Relaxed surfaces of InCZr3 (Pm-3m)

Miller indices refer to the conventional cell with roughly a = 4.6 Å. A slab's termination, or an adsorbate's site, needn't be the most stable one. Unless it was free, the lattice is the bulk crystal's, which may come from another functional.

A (100) slab (3 C, 3 In and 9 Zr atoms), relaxed in r2SCAN with the first 5 atoms held:
15
Lattice="4.5672 0 0 0 4.5672 0 0 0 26.4181" pbc="T T F"
In 0 0 12.067
Zr 2.284 2.284 12.067
Zr 2.284 0 14.351
Zr 0 2.284 14.351
C 2.284 2.284 14.351
In 0 0 7.627
Zr 2.284 2.284 7.581
Zr 2.284 0 9.824
Zr 0 2.284 9.824
C 2.284 2.284 9.77
Zr 2.284 2.284 16.624
In 0 0 16.652
Zr 2.284 0 18.812
Zr 0 2.284 18.812
C 2.284 2.284 19.061

A (111) slab (12 C, 12 In and 36 Zr atoms), relaxed in r2SCAN:
60
Lattice="6.459 0 0 0 11.1874 0 0 0 30.8214" pbc="T T F"
C 0 11.17 7.85
Zr 1.635 0.963 8.693
Zr 4.824 0.963 8.693
Zr 0 9.269 8.687
In 0 3.748 8.77
Zr 1.562 6.531 8.849
Zr 4.897 6.531 8.849
In 3.23 9.309 8.819
Zr 3.23 3.699 8.858
C 3.23 1.919 10.104
C 0 7.423 10.133
In 0 0.005 11.389
Zr 3.23 0.021 11.421
In 3.23 5.593 11.412
Zr 1.617 2.775 11.488
Zr 4.842 2.775 11.488
Zr 0 5.593 11.512
Zr 1.604 8.398 11.452
Zr 4.855 8.398 11.452
C 0 3.718 12.795
C 3.23 9.334 12.758
Zr 0 1.856 14.092
In 3.23 1.863 14.098
Zr 1.619 4.665 14.096
Zr 4.84 4.665 14.096
In 0 7.461 14.113
Zr 3.23 7.459 14.076
Zr 1.609 10.264 14.063
Zr 4.85 10.264 14.063
C 3.23 5.606 15.414
C 0 11.176 15.408
Zr 1.611 0.928 16.725
Zr 4.849 0.928 16.725
In 0 3.731 16.723
Zr 3.23 3.738 16.729
Zr 0 9.322 16.745
In 3.23 9.32 16.708
Zr 1.62 6.517 16.759
Zr 4.839 6.517 16.759
C 3.23 1.876 18.026
C 0 7.447 18.064
Zr 3.23 0 19.309
Zr 1.612 2.818 19.333
Zr 4.847 2.818 19.333
In 0 0.001 19.409
Zr 0 5.573 19.4
In 3.23 5.589 19.433
Zr 1.626 8.383 19.369
Zr 4.833 8.383 19.369
C 0 3.674 20.718
C 3.23 9.359 20.689
Zr 0 1.894 21.963
In 0 7.473 22.003
Zr 1.667 10.25 21.972
Zr 4.792 10.25 21.972
In 3.23 1.846 22.052
Zr 1.594 4.631 22.128
Zr 4.865 4.631 22.128
Zr 3.23 7.512 22.134
C 3.23 5.611 22.972

A (110) slab (5 C, 5 In and 15 Zr atoms), relaxed in r2SCAN:
25
Lattice="4.5672 0 0 0 6.459 0 0 0 31.1476" pbc="T T F"
Zr 2.284 1.741 7.861
C 2.284 0.029 9.031
Zr 0 6.318 9.088
In 0 3.085 9.232
Zr 2.284 4.722 10.549
Zr 2.284 1.513 10.875
In 0 0.013 12.318
C 2.284 3.262 12.331
Zr 0 3.312 12.391
Zr 2.284 4.924 13.917
Zr 2.284 1.703 14.012
Zr 0 0.028 15.574
C 2.284 0.033 15.574
In 0 3.28 15.574
Zr 2.284 1.703 17.136
Zr 2.284 4.924 17.23
In 0 0.013 18.83
Zr 0 3.312 18.757
C 2.284 3.262 18.816
Zr 2.284 1.513 20.272
Zr 2.284 4.722 20.599
In 0 3.085 21.915
C 2.284 0.029 22.117
Zr 0 6.318 22.06
Zr 2.284 1.741 23.287

A (310) slab (8 C, 8 In and 24 Zr atoms), relaxed in r2SCAN with the first 15 atoms held:
40
Lattice="4.5672 0 0 0 14.4429 0 0 0 25.8321" pbc="T T F"
In 0 1.444 11.111
Zr 0 8.666 11.111
C 2.284 8.666 11.111
Zr 2.284 6.499 11.833
Zr 2.284 13.721 11.833
Zr 0 4.333 12.555
C 2.284 4.333 12.555
In 0 11.554 12.555
Zr 2.284 2.166 13.277
Zr 2.284 9.388 13.277
Zr 0 0 13.999
C 2.284 0 13.999
In 0 7.221 13.999
Zr 2.284 5.055 14.721
Zr 2.284 12.276 14.721
Zr 2.284 4.93 7.659
Zr 2.284 12.053 7.717
C 2.284 2.903 8.106
In 0 10.189 8.344
Zr 0 2.97 8.419
Zr 2.284 0.823 8.989
Zr 2.284 8.145 8.968
In 0 5.85 9.6
C 2.284 13.019 9.61
Zr 0 13.085 9.693
Zr 2.284 3.612 10.416
Zr 2.284 10.866 10.467
Zr 0 10.118 15.368
In 0 2.885 15.455
C 2.284 10.093 15.476
Zr 2.284 0.546 16.247
Zr 2.284 7.93 16.302
In 0 12.945 16.823
C 2.284 5.727 16.933
Zr 0 5.808 17.021
Zr 2.284 3.537 17.478
Zr 2.284 10.877 17.518
In 0 8.769 18.097
Zr 0 1.319 18.197
C 2.284 1.551 18.33
